Relaxed structures from a DFT study of SiH2I2 adsorbed on Mo/Si-terminated tetragonal MoSi2(110)

They can include metastable forms and reference structures, such as a clean host or a free molecule. Learned potentials proposed many of the starting structures, and made any amorphous part.

A slab (H2I2Mo28Si57), relaxed in rev-vdW-DF2 with the first 42 atoms held:
89
Lattice="12.0174 0 0 -6.0044 10.4182 0 0 0 22.5" pbc="T T F"
Si 10.746 0.245 6
Mo 8.155 0.744 6
Si 5.564 1.243 6
Si 3.021 1.733 6
Mo 0.43 2.232 6
Si 9.857 2.732 6
Si 7.314 3.222 6
Mo 4.723 3.721 6
Si 2.132 4.22 6
Si -0.411 4.71 6
Mo -3.002 5.209 6
Si 6.424 5.708 6
Si 3.881 6.198 6
Mo 1.29 6.697 6
Si -1.301 7.197 6
Si -3.844 7.686 6
Mo 5.583 8.186 6
Si 2.992 8.685 6
Si 0.449 9.175 6
Mo -2.142 9.674 6
Si -4.733 10.173 6
Mo 0 0 8.274
Si 9.426 0.499 8.274
Si 6.884 0.989 8.274
Mo 4.293 1.488 8.274
Si 1.702 1.988 8.274
Si -0.841 2.477 8.274
Mo 8.585 2.977 8.274
Si 5.994 3.476 8.274
Si 3.451 3.966 8.274
Mo 0.86 4.465 8.274
Si -1.731 4.964 8.274
Si 7.744 5.454 8.274
Mo 5.153 5.953 8.274
Si 2.562 6.452 8.274
Si 0.019 6.942 8.274
Mo -2.572 7.441 8.274
Si 6.854 7.941 8.274
Si 4.312 8.431 8.274
Mo 1.721 8.93 8.274
Si -0.871 9.429 8.274
Si -3.413 9.919 8.274
Si 10.766 0.242 10.548
Mo 8.166 0.754 10.517
Si 5.541 1.255 10.533
Mo 0.428 2.233 10.524
Mo 4.712 3.716 10.515
Mo 1.293 6.713 10.528
Mo 5.588 8.187 10.504
Mo -2.14 9.688 10.532
Si 3.005 1.74 10.58
Si 9.863 2.721 10.572
Si 7.303 3.222 10.555
Si 2.129 4.226 10.568
Si -0.412 4.711 10.569
Mo 9.009 5.179 10.551
Si 6.425 5.709 10.571
Si 3.877 6.205 10.561
Si -1.303 7.19 10.575
Si -3.839 7.681 10.571
Si 3.002 8.683 10.575
Si 0.443 9.17 10.572
Si -4.721 10.168 10.569
Si 6.821 0.931 12.662
Mo 0.851 4.469 12.715
Mo 5.145 5.959 12.709
Mo -2.578 7.414 12.726
Mo -5.984 10.411 12.708
Si 9.502 0.483 12.768
Mo 4.331 1.501 12.763
Si 5.97 3.537 12.796
Si 3.462 3.998 12.822
Si -1.743 4.977 12.846
Si 2.529 6.433 12.848
Si 6.834 7.945 12.827
Si 4.37 8.424 12.808
Mo 1.744 8.967 12.765
Si -0.936 9.373 12.841
Si 1.682 1.985 12.851
Si -0.78 2.462 12.867
Mo 8.53 2.885 12.863
Si 7.75 5.477 12.868
Si 0.076 6.942 12.854
Si -3.362 9.921 12.868
H 9.011 3.405 14.495
Si 7.847 2.018 15.039
I 5.087 1.785 15.522
I 2.034 9.676 15.513
H 8.177 2.375 16.457

A slab (H2I2Mo28Si57), relaxed in rev-vdW-DF2 with the first 42 atoms held:
89
Lattice="12.0174 0 0 -6.0044 10.4182 0 0 0 22.5" pbc="T T F"
Si 10.746 0.245 6
Mo 8.155 0.744 6
Si 5.564 1.243 6
Si 3.021 1.733 6
Mo 0.43 2.232 6
Si 9.857 2.732 6
Si 7.314 3.222 6
Mo 4.723 3.721 6
Si 2.132 4.22 6
Si -0.411 4.71 6
Mo -3.002 5.209 6
Si 6.424 5.708 6
Si 3.881 6.198 6
Mo 1.29 6.697 6
Si -1.301 7.197 6
Si -3.844 7.686 6
Mo 5.583 8.186 6
Si 2.992 8.685 6
Si 0.449 9.175 6
Mo -2.142 9.674 6
Si -4.733 10.173 6
Mo 0 0 8.274
Si 9.426 0.499 8.274
Si 6.884 0.989 8.274
Mo 4.293 1.488 8.274
Si 1.702 1.988 8.274
Si -0.841 2.477 8.274
Mo 8.585 2.977 8.274
Si 5.994 3.476 8.274
Si 3.451 3.966 8.274
Mo 0.86 4.465 8.274
Si -1.731 4.964 8.274
Si 7.744 5.454 8.274
Mo 5.153 5.953 8.274
Si 2.562 6.452 8.274
Si 0.019 6.942 8.274
Mo -2.572 7.441 8.274
Si 6.854 7.941 8.274
Si 4.312 8.431 8.274
Mo 1.721 8.93 8.274
Si -0.871 9.429 8.274
Si -3.413 9.919 8.274
Mo 8.154 0.741 10.522
Mo 0.419 2.212 10.54
Mo 4.72 3.705 10.524
Mo -3.002 5.218 10.525
Mo 1.287 6.704 10.51
Mo 5.582 8.21 10.542
Mo -2.128 9.673 10.51
Si -4.728 10.172 10.519
Si 10.738 0.247 10.572
Si 5.575 1.243 10.565
Si 3.018 1.738 10.573
Si 9.855 2.733 10.573
Si 7.311 3.221 10.571
Si 2.127 4.226 10.565
Si -0.418 4.715 10.571
Si 6.42 5.702 10.562
Si 3.877 6.197 10.563
Si -1.292 7.194 10.566
Si -3.846 7.681 10.573
Si 2.993 8.684 10.576
Si 0.455 9.174 10.563
Mo 8.589 2.969 12.719
Mo 0.854 4.487 12.714
Mo 5.144 5.934 12.708
Mo 1.727 8.938 12.721
Si -3.376 9.911 12.7
Si 9.409 0.5 12.829
Si 6.884 0.996 12.833
Mo 4.246 1.473 12.758
Si 1.669 2.064 12.829
Si 5.964 3.474 12.845
Si 3.465 3.995 12.814
Si -1.766 4.976 12.846
Si 7.742 5.4 12.82
Si 2.53 6.459 12.821
Si 0.026 6.955 12.831
Mo -2.606 7.47 12.76
Si 6.802 7.88 12.831
Si -0.851 9.43 12.807
Si -0.83 2.514 12.862
Si 4.319 8.39 12.863
Mo -5.951 10.407 12.869
H 11.434 0.148 14.523
Si -4.837 10.183 15.055
I 3.433 1.352 15.515
I -3.308 7.877 15.515
H -5.314 10.275 16.475
